Relaxed surfaces of AgS2 (Pa-3)

Miller indices refer to the conventional cell with roughly a = 6.2 Å. A slab's termination, or an adsorbate's site, needn't be the most stable one. Unless it was free, the lattice is the bulk crystal's, which may come from another functional.

A (100) slab with O added as an adsorbate (8 Ag, 1 O and 16 S atoms), relaxed in RPBE with the first 12 atoms held:
25
Lattice="6.356 0 0 0 6.356 0 0 0 25.1048" pbc="T T F"
S 2.55 0.706 5.935
S 0.628 3.884 5.935
Ag 0.066 0.044 6.61
Ag 3.112 3.222 6.61
S 5.768 2.653 7.013
S 3.766 5.831 7.013
S 2.569 2.501 9.201
S 0.609 5.679 9.201
Ag 6.333 3.116 9.694
Ag 3.201 6.294 9.694
S 5.78 0.513 10.335
S 3.754 3.691 10.335
S 2.578 0.506 12.319
S 0.561 3.677 12.307
Ag 0.006 6.265 12.945
Ag 3.147 3.116 12.963
S 5.725 2.478 13.429
S 3.761 5.682 13.469
S 2.483 2.58 15.737
S 0.487 5.737 15.659
Ag 3.108 0.029 16.055
Ag 6.253 3.093 16.08
S 5.608 0.622 16.712
S 3.732 3.823 16.845
O 3.54 3.656 18.319

A (100) slab with O added as an adsorbate (8 Ag, 1 O and 16 S atoms), relaxed in RPBE with the first 12 atoms held:
25
Lattice="6.356 0 0 0 6.356 0 0 0 25.1048" pbc="T T F"
S 2.55 0.706 5.935
S 0.628 3.884 5.935
Ag 0.066 0.044 6.61
Ag 3.112 3.222 6.61
S 5.768 2.653 7.013
S 3.766 5.831 7.013
S 2.569 2.501 9.201
S 0.609 5.679 9.201
Ag 6.333 3.116 9.694
Ag 3.201 6.294 9.694
S 5.78 0.513 10.335
S 3.754 3.691 10.335
S 2.609 0.485 12.327
S 0.597 3.7 12.317
Ag 3.194 3.084 12.908
Ag 0.02 6.3 12.937
S 5.792 2.49 13.463
S 3.805 5.664 13.474
S 2.695 2.516 15.534
S 0.604 5.784 15.725
Ag 0.046 3.124 16.048
Ag 3.183 6.244 15.982
S 3.899 3.738 16.625
S 6.319 0.684 17.219
O 4.899 0.356 17.661

A (100) slab with OH added as an adsorbate (8 Ag, 1 H, 1 O and 16 S atoms), relaxed in RPBE with the first 12 atoms held:
26
Lattice="6.356 0 0 0 6.356 0 0 0 25.1048" pbc="T T F"
S 2.55 0.706 5.935
S 0.628 3.884 5.935
Ag 0.066 0.044 6.61
Ag 3.112 3.222 6.61
S 5.768 2.653 7.013
S 3.766 5.831 7.013
S 2.569 2.501 9.201
S 0.609 5.679 9.201
Ag 6.333 3.116 9.694
Ag 3.201 6.294 9.694
S 5.78 0.513 10.335
S 3.754 3.691 10.335
S 2.647 0.488 12.39
S 0.656 3.682 12.415
Ag 0.034 6.254 12.847
Ag 3.245 3.063 12.968
S 3.852 5.669 13.549
S 5.872 2.46 13.6
S 2.751 2.468 15.6
Ag 0.161 3.408 15.878
Ag 3.197 6.18 16.081
S 4.017 3.696 16.634
S 1 5.338 17.267
S 5.898 0.37 17.56
O 5.621 0.448 19.223
H 5.024 6.067 19.455

A (100) slab with OH added as an adsorbate (8 Ag, 1 H, 1 O and 16 S atoms), relaxed in RPBE with the first 12 atoms held:
26
Lattice="6.356 0 0 0 6.356 0 0 0 25.1048" pbc="T T F"
S 2.55 0.706 5.935
S 0.628 3.884 5.935
Ag 0.066 0.044 6.61
Ag 3.112 3.222 6.61
S 5.768 2.653 7.013
S 3.766 5.831 7.013
S 2.569 2.501 9.201
S 0.609 5.679 9.201
Ag 6.333 3.116 9.694
Ag 3.201 6.294 9.694
S 5.78 0.513 10.335
S 3.754 3.691 10.335
S 2.574 0.539 12.35
S 0.576 3.683 12.31
Ag 3.156 3.152 12.94
Ag 6.335 6.268 12.919
S 5.717 2.5 13.432
S 3.736 5.694 13.507
S 0.467 5.685 15.534
S 2.688 2.571 15.835
Ag 0.053 2.988 15.882
Ag 3.079 6.3 16.083
S 5.61 0.558 16.631
S 2.914 3.861 17.409
O 4.523 3.703 17.979
H 4.523 2.922 18.564

A (100) slab (8 Ag and 16 S atoms), relaxed in RPBE with the first 12 atoms held:
24
Lattice="6.356 0 0 0 6.356 0 0 0 25.1048" pbc="T T F"
S 2.55 0.706 5.935
S 0.628 3.884 5.935
Ag 0.066 0.044 6.61
Ag 3.112 3.222 6.61
S 5.768 2.653 7.013
S 3.766 5.831 7.013
S 2.569 2.501 9.201
S 0.609 5.679 9.201
Ag 6.333 3.116 9.694
Ag 3.201 6.294 9.694
S 5.78 0.513 10.335
S 3.754 3.691 10.335
S 2.595 0.518 12.271
S 0.564 3.7 12.271
Ag 3.141 3.122 12.928
Ag 0.019 6.304 12.931
S 5.742 2.504 13.406
S 3.772 5.678 13.406
S 2.575 2.667 15.619
S 0.583 5.848 15.608
Ag 3.238 0.057 16.009
Ag 6.281 3.237 16.011
S 5.719 0.726 16.677
S 3.797 3.905 16.683
